Relaxed point defects in LaNb3O9 (C2/m)

Each is one defect in a periodic cell, named by the atoms that it adds and removes. Nearby atoms may have rearranged, and its site needn't be the most stable one. Unless it was free, the lattice is the bulk crystal's, which may come from another functional.

N in place of one O atom (La6NNb18O53, charge -1), loosely relaxed in r2SCAN:
78
Lattice="-5.5976 0 7.9799 -8.3478 8.3054 0.0392 -8.3478 -8.3054 0.0392" pbc="T T T"
O -8.297 -2.775 0.046
La -5.563 -2.731 0.027
O -3.035 -2.537 0.014
O -8.273 2.81 0.046
La -5.557 2.813 0.03
O -11.333 -5.312 0.057
La -11.189 -2.84 0.06
La -13.923 0.056 0.074
O -11.364 0.261 0.144
La -11.205 2.707 0.058
O -12.518 -1.401 1.746
O -4.173 1.381 1.692
O -12.515 4.155 1.748
O -9.831 -7.024 1.777
O -6.812 -4.05 1.794
O -15.183 -1.298 1.784
O -6.831 1.477 1.77
O -9.827 4.049 1.805
O -9.755 6.931 1.774
O -9.756 -4.144 1.876
O -9.826 -1.49 1.851
O -9.735 1.396 1.911
O -12.53 -4.153 2.049
Nb -8.29 -2.802 2.011
O -6.949 -1.366 1.951
O -4.177 -1.374 2.03
O -15.283 1.398 1.959
Nb -8.293 2.763 2.039
O -6.937 4.162 1.977
Nb -11.043 -5.549 2.118
Nb -11.015 -0.012 2.098
O -12.531 1.418 2.097
Nb -11.029 5.53 2.095
Nb -13.936 -2.746 2.192
Nb -16.675 -0.01 2.172
Nb -5.577 -0.006 2.196
Nb -13.926 2.742 2.228
O -11.08 -5.54 4.018
O -8.339 -2.938 3.971
N -16.713 -0.185 4.03
O -11.193 0.016 4.024
O -5.608 0.16 4.039
O -8.352 2.66 3.985
O -11.055 5.545 4.004
O -13.966 -2.62 4.084
O -13.995 2.913 4.106
Nb -8.411 -2.787 5.842
Nb -11.289 -5.55 5.939
Nb -16.755 -0.02 5.878
Nb -11.275 0.005 5.926
Nb -8.366 2.752 5.874
Nb -11.25 5.515 5.918
Nb -14.019 -2.748 6.021
O -9.722 -1.344 5.963
Nb -5.664 -0.048 6.043
O -9.708 4.19 6.011
O -12.525 -6.944 6.076
O -15.322 -4.186 6.15
O -12.517 -1.421 6.148
O -6.993 -1.44 6.106
O -18.092 1.411 6.099
Nb -14.035 2.756 6.052
O -12.503 4.115 6.101
O -12.429 7.01 6.126
O -12.465 -4.057 6.191
O -7.147 1.262 6.231
O -15.346 1.366 6.201
O -12.479 1.469 6.216
O -9.787 -4.133 6.312
O -9.808 1.418 6.317
O -15.466 4.065 6.327
O -15.45 -1.482 6.358
O -18.126 -1.379 6.437
O -10.957 -0.249 7.98
La -8.444 -0.063 7.992
O -22.182 0.029 7.993
O -19.338 2.562 8.032
O -10.996 5.283 7.993

N in place of one O atom (La6NNb18O53, charge +1), loosely relaxed in r2SCAN:
78
Lattice="-5.5976 0 7.9799 -8.3478 8.3054 0.0392 -8.3478 -8.3054 0.0392" pbc="T T T"
O -8.293 -2.752 0.049
O -2.955 -2.477 0.022
O -11.332 -5.308 0.062
O -13.668 -2.837 0.072
La -11.055 2.66 0.058
O -8.333 8.245 0.075
O -12.555 4.037 1.501
O -9.774 -6.991 1.747
O -4.139 1.345 1.664
O -12.618 1.413 1.662
O -6.839 1.445 1.737
O -6.794 -4.067 1.813
O -9.805 4.072 1.833
O -6.964 4.129 1.782
O -9.772 -4.065 1.898
O -12.54 -1.375 1.883
O -15.214 -1.311 1.891
O -9.833 1.442 1.941
Nb -10.936 -5.52 2
O -12.555 -4.19 2.041
Nb -8.232 -2.7 2.027
O -4.282 -1.471 2.041
O -9.82 -1.444 1.952
O -6.952 -1.302 2.004
Nb -8.271 2.667 2.043
Nb -11.01 5.499 2.046
O -9.832 6.966 1.986
Nb -13.933 -2.843 2.182
Nb -16.617 -0.031 2.156
Nb -11.075 -0.037 2.173
Nb -5.462 0.022 2.236
O -15.293 1.398 2.205
Nb -13.933 2.77 2.302
O -11.162 -5.707 3.932
O -8.337 -2.944 3.976
O -11.228 0.143 4.04
O -8.291 2.703 3.967
O -11.294 5.367 3.973
O -14.052 -2.76 4.071
O -16.856 -0.068 4.058
O -5.454 0.324 4.095
O -13.686 2.918 4.105
Nb -11.046 -5.517 5.769
Nb -8.309 -2.651 5.838
Nb -8.377 2.745 5.849
Nb -11.213 5.567 5.843
Nb -16.577 -0.043 5.949
Nb -13.911 -2.894 5.989
O -9.835 -1.455 5.96
Nb -11.323 0.014 5.992
O -15.369 1.433 6.017
O -12.361 -4.009 6.056
O -12.609 -1.359 6.117
O -7.034 -1.289 6.05
Nb -5.499 0.166 6.074
Nb -13.95 2.887 6.094
O -9.784 4.139 6.058
O -12.462 7.007 6.127
O -15.375 -4.148 6.216
O -15.413 -1.495 6.202
O -18.126 -1.401 6.235
O -15.448 4.104 6.241
O -7.134 1.33 6.27
O -18.116 1.404 6.291
O -9.772 1.396 6.303
O -12.47 1.507 6.297
O -12.521 4.169 6.323
N -12.534 -6.717 6.545
O -9.758 -4.204 6.468
O -11.922 -6.098 7.654
La -16.709 -2.759 8.003
La -11.123 -2.681 7.986
O -10.947 -0.248 7.972
La -19.436 -0.126 8.042
O -16.809 -0.01 8.017
La -8.355 -0.026 7.962
O -14.099 2.69 8.014
La -11.087 2.849 7.998

N in place of one O atom (La6NNb18O53, charge +3), loosely relaxed in r2SCAN:
78
Lattice="-5.5976 0 7.9799 -8.3478 8.3054 0.0392 -8.3478 -8.3054 0.0392" pbc="T T T"
La -11.168 -2.864 0.135
O -13.793 -2.579 0.118
O -8.549 -2.585 0.086
La -5.475 -2.63 0.082
O -2.886 -2.54 0.109
La -13.865 -0.123 0.072
O -11.084 -0.119 0.057
O -5.36 -0.043 0.085
O -8.543 2.696 0.083
La -11.064 2.83 0.128
La -5.523 2.78 0.092
O -2.992 2.83 0.071
O -8.212 8.116 0.119
O -12.614 1.456 1.631
O -12.574 4.099 1.621
O -9.748 -6.93 1.67
O -6.846 -4.164 1.717
O -12.518 -4.104 1.837
O -6.898 1.471 1.801
O -6.927 4.135 1.814
O -9.814 -4.103 1.89
O -6.913 -1.44 1.948
O -12.539 -1.318 1.924
O -4.176 1.412 1.915
Nb -8.308 -2.911 2.005
O -4.203 -1.359 2.019
Nb -16.575 0.027 2.008
O -15.242 1.436 2.033
O -9.863 1.488 2.004
O -9.767 4.144 1.953
Nb -11.052 -5.645 2.122
Nb -10.988 5.605 2.143
Nb -13.958 -2.833 2.242
O -9.79 -1.425 2.167
Nb -11.042 -0.081 2.234
Nb -5.658 -0.035 2.169
Nb -8.353 2.718 2.16
O -9.78 7.034 2.159
O -15.216 -1.283 2.351
Nb -13.838 2.786 2.382
O -11.19 -5.195 4.047
O -8.348 -2.917 4
O -11.335 5.327 4.046
O -13.742 -3.056 4.146
O -11.363 0.188 4.084
O -5.682 0.232 4.071
O -8.245 2.734 4.062
N -17.516 0.408 4.165
O -18.653 0.838 4.188
O -13.664 2.869 4.184
Nb -8.41 -2.714 5.843
O -15.296 -1.4 5.823
Nb -11.218 -5.544 5.86
Nb -5.583 -0.025 5.929
Nb -11.164 5.533 5.909
Nb -13.878 -2.891 6.048
Nb -11.332 0.062 5.98
O -15.498 1.539 5.952
Nb -8.3 2.717 5.966
O -9.799 -1.358 6.129
O -7.077 -1.28 6.117
Nb -16.512 -0.055 6.131
O -12.484 7.024 6.073
O -12.488 -1.471 6.237
O -18.112 -1.332 6.152
O -9.777 1.397 6.234
Nb -13.965 2.925 6.178
O -9.767 4.187 6.249
O -12.512 -6.897 6.317
O -15.424 -4.068 6.271
O -15.424 4.188 6.263
O -7.019 1.363 6.38
O -12.54 1.462 6.368
O -12.496 4.155 6.4
O -9.816 -4.124 6.456
O -12.448 -4.173 6.573
O -18.252 1.569 6.734
La -8.415 -0.026 7.982

N in place of one O atom (La6NNb18O53, atomic moments summing to 0.7 μB), loosely relaxed in r2SCAN:
78
Lattice="-5.5976 0 7.9799 -8.3478 8.3054 0.0392 -8.3478 -8.3054 0.0392" pbc="T T T"
O -3.032 -2.525 0.042
La -5.546 2.815 0.041
O -5.491 5.319 0.037
La -11.221 2.719 0.067
O -8.184 2.889 0.059
O -12.515 -1.329 1.639
O -6.824 -4.098 1.675
O -4.192 1.416 1.703
O -9.873 -7.014 1.808
O -9.768 1.366 1.78
O -6.847 1.454 1.793
O -9.807 4.028 1.79
O -12.513 4.166 1.775
O -9.687 6.939 1.805
O -9.741 -4.171 1.905
O -12.508 -4.137 1.936
Nb -8.268 -2.821 1.934
O -6.901 -1.406 1.886
O -15.196 -1.256 1.865
O -15.266 1.424 1.958
O -12.519 1.417 1.959
Nb -10.932 5.541 2.033
Nb -14.06 -2.768 2.07
O -9.826 -1.527 2.127
O -4.123 -1.339 2.068
Nb -16.694 0.137 2.107
Nb -8.336 2.63 2.122
O -6.957 4.136 2.085
Nb -11.103 -5.47 2.171
Nb -11.059 -0.101 2.154
Nb -5.531 -0.039 2.184
Nb -13.864 2.792 2.269
O -8.248 -2.981 3.944
O -13.718 -2.653 3.998
O -16.726 -0.058 3.983
O -5.644 0.115 4.049
O -8.463 2.625 4.011
O -11.031 5.579 3.981
O -11.115 -5.505 4.051
O -11.24 0.118 4.064
O -13.973 2.879 4.116
Nb -8.442 -2.785 5.767
Nb -13.942 -2.658 5.869
O -9.73 -1.364 5.944
Nb -16.722 0.058 5.924
Nb -11.146 5.512 5.854
Nb -11.351 -5.529 5.986
O -15.224 -4.22 6.027
O -15.496 -1.565 6
Nb -5.638 -0.145 5.998
Nb -11.245 0.092 5.953
Nb -8.225 2.772 5.951
O -12.443 4.115 6.032
O -12.547 -6.957 6.084
O -6.988 -1.473 6.143
O -18.097 1.403 6.071
Nb -13.997 2.868 6.131
O -9.649 4.256 6.085
O -12.423 6.99 6.147
O -12.506 -1.407 6.227
O -7.132 1.212 6.205
O -15.336 1.383 6.228
O -9.784 -4.128 6.298
O -12.489 -4.046 6.31
O -9.816 1.425 6.327
O -12.511 1.457 6.267
O -15.475 4.073 6.348
O -18.132 -1.325 6.451
O -16.839 -5.365 7.993
La -16.697 -2.781 8.008
O -14.141 -2.674 8.011
La -11.109 -2.696 7.986
O -10.916 -0.237 8.003
O -22.183 0.036 8.025
N -16.67 0.025 8.025
La -8.429 -0.02 7.988
La -19.593 0.068 8.04
O -19.312 2.548 7.996

N in place of one O atom (La6NNb18O53, charge +2, atomic moments summing to 0.7 μB), loosely relaxed in r2SCAN:
78
Lattice="-5.5976 0 7.9799 -8.3478 8.3054 0.0392 -8.3478 -8.3054 0.0392" pbc="T T T"
La -5.536 -2.633 0.04
O -2.984 -2.467 0.031
O -8.477 2.7 0.048
La -5.491 2.83 0.033
O -13.671 -2.771 0.083
O -8.328 -2.706 0.06
La -13.844 -0.185 0.105
La -11.045 2.669 0.09
O -12.549 4.065 1.535
O -12.624 1.437 1.615
O -9.755 -6.987 1.682
O -6.849 1.429 1.746
O -4.143 1.376 1.704
O -6.801 -4.101 1.774
O -9.773 4.089 1.826
O -6.937 4.103 1.782
O -9.771 -4.058 1.868
O -12.543 -1.348 1.91
O -9.842 1.457 1.949
O -9.786 6.99 1.945
Nb -10.927 -5.516 1.978
O -12.52 -4.168 1.998
Nb -8.219 -2.722 2
O -9.801 -1.433 2.008
O -4.226 -1.408 2.043
O -15.218 -1.314 1.966
O -6.903 -1.345 2.016
Nb -10.961 5.531 2.022
O -15.249 1.412 2.139
Nb -8.286 2.638 2.076
Nb -13.954 -2.862 2.158
Nb -11.077 -0.066 2.188
Nb -16.592 0.028 2.185
Nb -5.464 0.036 2.276
Nb -13.882 2.795 2.332
O -11.066 -5.68 3.926
O -11.274 5.358 3.949
O -8.377 -3.007 3.97
O -11.256 0.176 4.045
O -8.258 2.719 3.99
O -13.981 -2.807 4.068
O -16.877 0.047 4.061
O -5.499 0.309 4.119
O -13.674 2.901 4.139
Nb -11.07 -5.497 5.754
Nb -8.459 -2.734 5.806
Nb -11.108 5.512 5.803
O -9.881 -1.467 5.939
Nb -8.289 2.689 5.882
Nb -13.905 -2.862 5.962
Nb -16.577 -0.012 5.974
Nb -11.352 0.06 5.987
O -12.342 -3.987 6.112
O -15.407 -1.467 6.141
O -7.112 -1.345 6.058
Nb -5.601 -0.144 6.065
O -15.409 1.485 6.055
Nb -13.958 2.958 6.13
O -9.753 4.152 6.074
O -12.402 7.049 6.054
O -15.36 -4.127 6.236
O -18.122 -1.383 6.209
O -12.618 -1.334 6.153
N -12.634 -6.694 6.339
O -7.071 1.308 6.297
O -9.748 1.393 6.274
O -12.463 1.549 6.308
O -15.447 4.145 6.268
O -12.518 4.23 6.335
O -18.199 1.419 6.381
O -9.754 -4.193 6.495
O -12.191 -6.216 7.51
La -16.689 -2.756 8
O -10.928 -0.206 7.97
O -16.791 -0.039 8.02
La -8.404 -0.032 7.99
O -8.575 2.971 7.982
O -22.151 -0.086 8.056

Ba in place of one La atom (BaLa5Nb18O54, charge -1), loosely relaxed in r2SCAN:
78
Lattice="-5.5976 0 7.9799 -8.3478 8.3054 0.0392 -8.3478 -8.3054 0.0392" pbc="T T T"
O -2.988 -2.529 0.024
O -5.325 -0.242 0.027
O -8.509 2.683 0.043
La -5.474 2.84 0.036
O -11.202 0.125 0.09
La -11.138 2.706 0.052
O -4.155 1.349 1.729
O -6.848 1.486 1.711
O -12.496 4.148 1.725
O -9.851 -6.972 1.796
O -6.807 -4.065 1.809
O -9.811 4.078 1.835
O -6.938 4.155 1.782
O -9.828 -4.098 1.918
O -12.458 -1.477 1.899
O -9.766 -1.469 1.884
O -6.98 -1.387 1.855
O -9.818 6.996 1.926
O -12.615 -4.254 2.042
Nb -8.281 -2.87 2.028
O -15.27 -1.349 1.991
Nb -10.953 -0.023 2.049
Nb -16.669 0.1 1.993
O -12.489 1.438 1.983
O -9.751 1.429 2.002
O -4.236 -1.431 2.061
Nb -5.612 -0.036 2.057
O -15.296 1.446 2.056
Nb -8.265 2.801 2.075
Nb -11.014 5.558 2.119
Nb -11.11 -5.522 2.208
Nb -13.94 -2.71 2.21
Nb -13.833 2.763 2.264
O -8.303 -2.887 3.974
O -16.803 -0.07 3.978
O -11.244 0.052 4.004
O -5.738 0.132 3.983
O -8.263 2.703 3.988
O -11.155 5.429 4.024
O -11.034 -5.554 4.073
O -13.974 -2.768 4.095
O -13.85 2.928 4.118
Nb -16.825 0 5.819
Nb -8.335 -2.843 5.862
Nb -11.13 0.012 5.864
Nb -5.66 -0.037 5.873
Nb -8.284 2.818 5.916
Nb -11.282 5.479 5.93
Nb -11.338 -5.511 6.029
Nb -13.97 -2.603 6.035
O -9.777 -1.405 5.976
O -15.346 1.338 6.025
O -9.812 4.076 6.017
O -12.537 6.964 6.031
O -12.605 -6.909 6.054
O -15.385 -4.083 6.142
O -7.057 -1.356 6.11
O -18.059 1.436 6.138
Nb -13.961 2.641 6.093
O -12.458 -4.003 6.159
O -18.077 -1.454 6.208
O -12.535 -1.344 6.195
O -9.762 -4.123 6.293
O -15.434 -1.406 6.266
O -7.089 1.309 6.264
O -9.741 1.356 6.293
O -12.417 1.471 6.281
O -15.439 4.052 6.264
O -12.544 4.12 6.284
O -16.917 -5.307 8.027
O -19.261 -2.905 8.031
La -16.737 -2.801 8.025
O -13.983 -2.831 8.012
La -11.101 -2.744 8.005
Ba -19.526 -0.006 8.036
La -8.382 -0.041 7.977
O -19.395 2.72 8.013
O -13.952 8.272 8.011

Ba in place of one La atom (BaLa5Nb18O54, charge +1), loosely relaxed in r2SCAN:
78
Lattice="-5.5976 0 7.9799 -8.3478 8.3054 0.0392 -8.3478 -8.3054 0.0392" pbc="T T T"
O -8.367 8.232 0.04
O -8.573 -2.602 0.067
Ba -13.973 -0.138 0.076
O -11.19 0.033 0.103
O -13.281 2.234 0.555
O -6.977 -4.107 1.523
O -6.896 1.452 1.705
O -9.781 -6.975 1.832
O -4.163 1.401 1.758
O -12.62 1.637 1.781
O -9.834 4.121 1.787
O -6.906 4.157 1.837
O -12.662 4.3 1.837
O -12.581 -4.225 1.853
O -9.863 -3.979 1.863
O -12.419 -1.482 1.919
O -6.857 -1.456 1.912
O -9.828 1.513 1.936
O -9.858 6.963 1.907
Nb -10.949 -5.536 1.972
O -4.154 -1.314 2.001
Nb -16.695 -0.201 2.046
Nb -10.942 -0.002 2.05
Nb -8.266 2.861 2.017
Nb -8.286 -2.725 2.117
O -15.237 -1.414 2.093
Nb -5.56 0.065 2.117
O -15.352 1.401 2.136
O -9.659 -1.313 2.19
Nb -11.162 5.468 2.215
Nb -13.797 -2.804 2.308
Nb -14.226 2.86 2.324
O -11.209 -5.386 3.948
O -11.477 0.258 3.932
O -8.297 2.689 3.94
O -8.281 -3.078 3.983
O -16.862 0.033 3.994
O -5.666 0.22 4.012
O -13.955 3.031 4.143
O -11.031 5.408 4.064
O -13.808 -2.944 4.151
Nb -11.131 -5.52 5.754
O -9.826 -1.455 5.845
Nb -16.733 -0.103 5.828
Nb -11.149 -0.031 5.778
Nb -8.358 2.813 5.809
Nb -8.221 -2.762 5.923
Nb -5.601 0.168 5.94
O -15.429 -1.467 6.049
O -7.061 -1.303 6.023
Nb -11.362 5.523 5.991
O -12.597 6.954 5.981
Nb -13.866 -2.808 6.14
O -18.155 1.422 6.139
O -15.433 1.406 6.12
Nb -13.929 2.598 6.06
O -9.767 4.097 6.122
O -12.546 -6.829 6.204
O -15.388 -4.141 6.164
O -18.107 -1.431 6.202
O -12.509 -1.418 6.162
O -7.117 1.318 6.249
O -9.78 1.358 6.186
O -12.502 4.04 6.208
O -12.493 1.383 6.269
O -15.416 4.08 6.264
O -9.816 -4.218 6.438
O -12.442 -4.136 6.462
La -16.756 -2.806 7.924
O -8.585 -2.527 7.941
O -19.343 -2.873 7.988
La -11.071 -2.622 7.989
O -10.906 -0.176 7.959
La -8.379 -0.028 7.992
La -16.584 2.748 7.971
O -14.016 2.761 8.001
La -11.101 2.796 7.986
O -8.525 2.855 7.976

One O vacancy (La6Nb18O53), loosely relaxed in r2SCAN:
77
Lattice="-5.5976 0 7.9799 -8.3478 8.3054 0.0392 -8.3478 -8.3054 0.0392" pbc="T T T"
La -5.476 -2.658 0.039
O -2.887 -2.52 0.049
O -5.316 -0.008 0.046
La -2.735 0.017 0.03
O -2.902 2.543 0.042
La -5.476 2.662 0.035
O -0.203 -0.012 0.084
O -11.416 -0.011 0.156
O -6.892 -4.127 1.647
O -6.9 4.133 1.645
O -12.545 -4.157 1.68
O -12.539 4.149 1.658
O -9.827 -4.086 1.796
O -6.922 -1.439 1.832
O -6.915 1.445 1.829
O -9.833 4.077 1.8
O -9.782 -1.464 1.955
O -4.213 -1.406 1.97
O -12.532 1.405 2.046
O -4.209 1.399 1.959
O -9.783 1.453 1.96
Nb -8.263 -2.845 2.06
O -15.241 -1.355 2.069
O -12.518 -1.422 2.065
Nb -16.561 0.009 2.125
Nb -10.954 -0.006 2.101
O -15.258 1.38 2.08
Nb -8.269 2.843 2.052
O -9.808 -6.984 2.166
Nb -11.012 -5.549 2.164
Nb -13.836 -2.79 2.248
Nb -5.585 0 2.162
Nb -13.826 2.795 2.245
Nb -11.005 5.557 2.157
O -9.786 6.967 2.204
O -8.323 -2.917 3.981
O -11.257 0.009 4.024
O -8.327 2.899 3.978
O -11.245 -5.321 4.06
O -13.884 -3.039 4.095
O -5.691 0.001 4.058
O -13.855 3.046 4.095
O -11.282 5.306 4.057
Nb -16.864 -0.005 5.385
Nb -8.272 -2.8 5.915
O -18.09 -1.381 5.863
O -15.427 -1.339 5.88
Nb -11.127 0.003 5.865
O -15.41 1.333 5.85
O -18.07 1.377 5.905
Nb -8.277 2.809 5.91
Nb -11.295 -5.439 5.99
Nb -5.582 0.007 5.973
Nb -11.306 5.444 5.975
Nb -13.998 -2.588 6.058
O -9.781 -1.42 6.097
O -7.058 -1.34 6.083
O -9.758 1.393 6.102
O -7.047 1.351 6.109
Nb -13.996 2.595 6.052
O -12.504 -6.986 6.186
O -12.482 -1.412 6.197
O -12.468 1.424 6.208
O -12.517 6.978 6.202
O -15.457 -4.042 6.254
O -15.457 4.039 6.266
O -12.517 -4.072 6.362
O -9.781 -4.142 6.368
O -12.522 4.077 6.38
O -9.79 4.135 6.351
La -16.754 -2.662 7.998
O -14.123 -2.612 7.982
O -19.248 -2.447 7.994
La -19.43 -0.007 8.017
O -19.272 2.449 7.996
La -16.75 2.645 7.993
O -14.134 2.599 7.983

One O vacancy (La6Nb18O53, charge +2), loosely relaxed in HSE06:
77
Lattice="-5.5976 0 7.9799 -8.3478 8.3054 0.0392 -8.3478 -8.3054 0.0392" pbc="T T T"
O -2.986 -2.895 0.034
La -2.832 -0.012 0.013
O -2.981 2.907 0.046
La -11.22 -2.936 0.054
La -5.547 -2.759 0.059
La -5.545 2.765 0.064
La -11.216 2.934 0.054
O -12.437 -1.321 1.613
O -12.442 1.311 1.605
O -9.822 -1.363 1.683
O -9.823 1.363 1.684
O -9.778 -6.983 1.777
O -6.863 -1.427 1.845
O -4.168 -1.394 1.817
O -6.858 1.425 1.827
O -4.164 1.376 1.8
O -9.784 6.972 1.784
O -9.774 -4.079 1.931
O -15.187 -1.335 1.884
O -15.196 1.327 1.897
O -9.785 4.081 1.928
O -12.483 -4.109 2.027
O -6.888 -4.082 2.021
Nb -8.397 -2.65 1.987
Nb -16.63 -0.017 1.982
Nb -8.404 2.696 1.964
O -12.482 4.105 2.027
O -6.884 4.084 2.034
Nb -10.993 -5.558 2.146
Nb -13.97 -2.853 2.217
Nb -5.584 0.019 2.172
Nb -13.995 2.856 2.186
Nb -11.03 5.567 2.176
Nb -11.137 0.012 2.267
O -8.404 -2.612 3.949
O -8.407 2.587 3.945
O -11.013 -5.691 4.044
O -16.813 -0.01 3.985
O -5.573 0.008 4.044
O -13.918 -2.582 4.085
O -11.146 0.02 4.077
O -13.923 2.578 4.075
O -11.002 5.691 4.056
Nb -8.416 -2.744 5.815
Nb -16.743 -0.005 5.797
Nb -8.431 2.736 5.798
Nb -11.3 -5.499 5.941
O -12.507 -4.105 6.002
Nb -14.074 -2.767 6.015
Nb -5.684 0.008 5.966
Nb -14.073 2.742 5.984
O -12.51 4.089 5.998
Nb -11.315 5.492 5.965
O -9.723 -4.181 6.066
O -15.383 -4.125 6.104
Nb -11.335 -0.007 6.069
O -15.384 4.106 6.111
O -9.717 4.175 6.056
O -12.454 -6.986 6.186
O -12.48 -1.467 6.212
O -9.748 -1.389 6.213
O -7.03 -1.35 6.208
O -7.039 1.341 6.222
O -9.757 1.389 6.245
O -12.486 1.455 6.235
O -12.46 6.979 6.186
O -15.42 -1.384 6.333
O -15.413 1.369 6.334
O -18.02 -1.3 6.526
O -18.019 1.303 6.517
O -11.032 -5.327 7.999
O -13.843 -2.874 8.009
O -22.187 -0.005 8.046
La -19.577 0.002 8.028
O -10.995 -0.029 8
O -13.844 2.875 8.011
O -11.029 5.312 7.988

One O vacancy (La6Nb18O53, charge +1, atomic moments summing to 0.9 μB), loosely relaxed in HSE06:
77
Lattice="-5.5976 0 7.9799 -8.3478 8.3054 0.0392 -8.3478 -8.3054 0.0392" pbc="T T T"
O -2.989 -2.908 0.029
La -2.837 -0.011 0.035
O -2.983 2.912 0.038
La -11.21 -2.925 0.081
La -5.551 -2.772 0.084
La -13.992 0.001 0.072
La -5.549 2.767 0.086
La -11.206 2.92 0.084
O -12.457 -1.322 1.618
O -12.458 1.309 1.617
O -9.833 -1.382 1.685
O -9.836 1.377 1.68
O -9.777 -6.972 1.767
O -6.88 -1.418 1.839
O -4.169 -1.393 1.799
O -6.875 1.414 1.83
O -4.166 1.379 1.788
O -9.78 6.962 1.771
O -9.772 -4.095 1.923
O -15.206 -1.345 1.881
O -15.211 1.334 1.893
O -9.778 4.094 1.915
O -12.489 -4.118 2.026
O -6.891 -4.099 2.014
Nb -8.362 -2.704 2.015
Nb -16.671 -0.015 1.984
Nb -8.359 2.73 1.988
O -12.49 4.115 2.032
O -6.886 4.1 2.023
Nb -11.023 -5.55 2.155
Nb -13.954 -2.806 2.226
Nb -5.586 0.006 2.173
Nb -13.975 2.807 2.197
Nb -11.041 5.548 2.185
Nb -11.084 0.005 2.261
O -8.407 -2.611 3.965
O -16.823 -0.011 3.994
O -5.562 0.001 4.05
O -8.414 2.586 3.955
O -11.008 -5.71 4.055
O -13.909 -2.569 4.089
O -11.085 0.012 4.074
O -13.915 2.563 4.081
O -10.991 5.707 4.065
Nb -8.412 -2.747 5.839
Nb -16.748 -0.01 5.803
Nb -8.436 2.74 5.813
Nb -11.289 -5.504 5.948
O -12.499 -4.107 5.999
Nb -14.067 -2.772 6.034
Nb -5.683 0.011 5.972
Nb -14.066 2.737 6.005
O -12.507 4.091 5.991
O -9.711 4.184 6.047
Nb -11.311 5.494 5.971
O -9.716 -4.191 6.057
O -15.382 -4.124 6.099
Nb -11.325 -0.011 6.063
O -15.382 4.102 6.111
O -12.452 -6.987 6.189
O -12.477 -1.466 6.196
O -9.747 -1.392 6.228
O -7.029 -1.352 6.21
O -7.036 1.344 6.216
O -9.752 1.388 6.25
O -12.478 1.454 6.21
O -12.458 6.978 6.189
O -15.423 -1.383 6.331
O -15.418 1.364 6.335
O -18.021 -1.298 6.542
O -18.017 1.301 6.53
O -11.026 -5.324 8
O -13.837 -2.869 7.998
O -22.188 -0.004 8.039
O -11.01 -0.019 7.997
O -13.836 2.863 7.999
O -11.027 5.306 7.986
